Relaxed surfaces of AgAu2InSb2 (Cmcm)

Miller indices refer to the conventional cell with roughly a = 13.1 Å, b = 7.5 Å, c = 5.5 Å. A slab's termination, or an adsorbate's site, needn't be the most stable one. Unless it was free, the lattice is the bulk crystal's, which may come from another functional.

A (310) slab (4 Ag, 8 Au, 4 In and 8 Sb atoms), relaxed in RPBE:
24
Lattice="5.6972 0 0 0 13.4124 0 0 0 20.966" pbc="T T F"
Sb 4.273 2.295 7.305
Sb 4.273 6.69 7.305
In 4.273 11.094 7.616
Ag 2.851 0.063 8.527
Ag 5.694 0.063 8.527
Au 2.86 4.417 8.49
Au 5.686 4.417 8.49
Au 2.85 8.772 8.537
Au 5.696 8.772 8.537
Sb 1.424 6.527 9.595
Sb 1.424 11.086 9.56
In 1.424 2.266 9.749
In 4.273 4.376 11.217
Sb 4.273 0.115 11.371
Sb 4.273 8.969 11.406
Ag 0.003 6.579 12.439
Ag 2.846 6.579 12.439
Au 0.001 11.283 12.429
Au 2.847 11.283 12.429
Au 0.011 2.225 12.476
Au 2.837 2.225 12.476
In 1.424 8.96 13.35
Sb 1.424 4.347 13.661
Sb 1.424 13.364 13.661

A (310) slab with S added as an adsorbate (4 Ag, 8 Au, 4 In, 1 S and 8 Sb atoms), relaxed in RPBE with the first 12 atoms held:
25
Lattice="5.6972 0 0 0 13.4124 0 0 0 20.966" pbc="T T F"
Sb 4.273 2.295 6.055
Sb 4.273 6.69 6.055
In 4.273 11.094 6.366
Au 2.86 4.417 7.24
Au 5.686 4.417 7.24
Ag 2.851 0.063 7.277
Ag 5.694 0.063 7.277
Au 2.85 8.772 7.287
Au 5.696 8.772 7.287
Sb 1.424 6.527 8.345
Sb 1.424 11.086 8.31
In 1.424 2.266 8.499
In 4.267 4.391 9.89
Sb 4.292 0.215 10.127
Sb 4.252 9.031 10.149
Ag 2.757 6.725 11.1
Au 2.716 11.413 11.074
Au 2.647 2.249 11.169
Au 5.559 11.343 11.213
Ag 5.587 6.632 11.416
Au 5.494 2.212 11.548
In 1.378 9.061 12.073
Sb 1.298 13.401 12.459
Sb 2.334 4.482 12.723
S 5.522 4.379 12.861

A (310) slab with S added as an adsorbate (4 Ag, 8 Au, 4 In, 1 S and 8 Sb atoms), relaxed in RPBE with the first 12 atoms held:
25
Lattice="5.6972 0 0 0 13.4124 0 0 0 20.966" pbc="T T F"
Sb 4.273 2.295 6.055
Sb 4.273 6.69 6.055
In 4.273 11.094 6.366
Au 2.86 4.417 7.24
Au 5.686 4.417 7.24
Ag 2.851 0.063 7.277
Ag 5.694 0.063 7.277
Au 2.85 8.772 7.287
Au 5.696 8.772 7.287
Sb 1.424 6.527 8.345
Sb 1.424 11.086 8.31
In 1.424 2.266 8.499
In 4.273 4.452 9.935
Sb 4.273 0.137 10.124
Sb 4.273 8.863 10.189
Au 2.868 11.231 11.106
Au 5.678 11.231 11.106
Au 0.016 2.268 11.174
Au 2.832 2.268 11.174
Ag 0.015 6.562 11.314
Ag 2.833 6.562 11.314
In 1.424 8.944 12.195
Sb 1.424 4.278 12.467
Sb 1.424 12.243 13.204
S 1.424 10.142 14.449

A (310) slab with S added as an adsorbate (4 Ag, 8 Au, 4 In, 1 S and 8 Sb atoms), relaxed in RPBE with the first 12 atoms held:
25
Lattice="5.6972 0 0 0 13.4124 0 0 0 20.966" pbc="T T F"
Sb 4.273 2.295 6.055
Sb 4.273 6.69 6.055
In 4.273 11.094 6.366
Au 2.86 4.417 7.24
Au 5.686 4.417 7.24
Ag 2.851 0.063 7.277
Ag 5.694 0.063 7.277
Au 2.85 8.772 7.287
Au 5.696 8.772 7.287
Sb 1.424 6.527 8.345
Sb 1.424 11.086 8.31
In 1.424 2.266 8.499
Sb 4.28 9.02 9.906
Sb 4.285 0.483 10.054
In 4.587 4.672 10.096
Au 2.854 2.684 11.056
Ag 2.906 6.798 11.115
Ag 0.08 6.962 11.27
In 1.527 10.576 11.315
Au 0.061 2.354 11.445
Au 4.475 11.33 11.365
Au 2.257 13.235 11.871
Sb 1.404 4.589 12.421
S 1.613 8.459 12.616
Sb 5.542 13.354 12.972

A (310) slab (4 Ag, 8 Au, 4 In and 8 Sb atoms), relaxed in RPBE with the first 12 atoms held:
24
Lattice="5.6972 0 0 0 13.4124 0 0 0 20.966" pbc="T T F"
Sb 4.273 2.295 6.055
Sb 4.273 6.69 6.055
In 4.273 11.094 6.366
Au 2.86 4.417 7.24
Au 5.686 4.417 7.24
Ag 2.851 0.063 7.277
Ag 5.694 0.063 7.277
Au 2.85 8.772 7.287
Au 5.696 8.772 7.287
Sb 1.424 6.527 8.345
Sb 1.424 11.086 8.31
In 1.424 2.266 8.499
In 4.109 4.503 9.956
Sb 4.305 9.033 10.142
Sb 4.618 0.327 10.197
Ag 0.144 6.593 11.13
Au 0.019 11.25 11.11
Au 2.872 11.563 11.102
Au 2.918 2.213 11.316
Au 0.093 2.658 11.275
Ag 2.987 6.754 11.357
In 1.534 9.11 12.144
Sb 1.266 0.074 12.37
Sb 1.684 4.49 12.546
